Relaxed point defects in PbS2 (I4/mcm)

Each is one defect in a periodic cell, named by the atoms that it adds and removes. Nearby atoms may have rearranged, and its site needn't be the most stable one. Unless it was free, the lattice is the bulk crystal's, which may come from another functional.

One Pb vacancy (Pb19S40), relaxed in r2SCAN+rVV10:
59
Lattice="9.1843 -3.0614 3.7463 6.1229 -6.1229 -7.4926 24.4915 6.1229 7.4926" pbc="T T T"
S 16.042 -5.391 -3.762
S 12.997 -3.78 -3.762
S 14.562 -6.833 -3.748
S 9.922 -5.409 -3.708
S 6.887 -3.775 -3.718
Pb 12.373 -6.196 -1.86
Pb 21.393 -3.106 -1.886
Pb 15.381 -3.025 -1.871
Pb 18.279 -6.259 -1.834
Pb 9.164 -3.099 -1.791
S 14.607 -5.382 0.027
S 20.693 -5.405 -0.015
S 26.826 -5.375 0.01
S 11.517 -3.812 0.023
S 17.648 -3.793 0.01
S 23.767 -3.796 -0.008
S 6.865 -2.333 0.016
S 12.977 -2.348 0.013
S 19.107 -2.328 -0.003
S 25.21 -2.314 -0.031
S 28.253 -0.753 -0.034
S 3.792 -0.732 -0.026
S 9.926 -0.742 0.029
S 16.053 -0.731 -0.02
S 22.144 -0.729 0.022
Pb 27.625 -2.942 1.838
Pb 18.438 0.021 1.846
Pb 24.467 0.049 1.846
Pb 15.328 -3.081 1.89
Pb 21.403 -3.093 1.878
Pb 33.581 -2.956 1.856
Pb 12.262 -0.079 1.898
Pb 6.202 0.011 1.896
Pb 9.204 -3.084 2.127
S 23.752 -2.354 3.727
S 11.536 -2.315 3.743
S 36.013 -2.322 3.726
S 20.709 -0.732 3.725
S 16.023 0.743 3.743
S 22.163 0.74 3.704
S 28.274 0.75 3.741
S 19.096 2.339 3.712
S 25.202 2.329 3.744
S 17.658 -2.33 3.765
S 29.857 -2.341 3.754
S 14.577 -0.736 3.757
S 26.825 -0.721 3.757
S 32.955 -0.747 3.756
S 12.958 2.323 3.764
Pb 30.61 0.017 5.372
Pb 21.393 3.164 5.544
Pb 18.398 0.028 5.609
Pb 24.417 -0.012 5.6
Pb 27.488 3.011 5.612
S 26.799 0.718 7.476
S 32.94 0.744 7.499
S 23.747 2.334 7.47
S 29.873 2.346 7.486
S 25.233 3.767 7.482
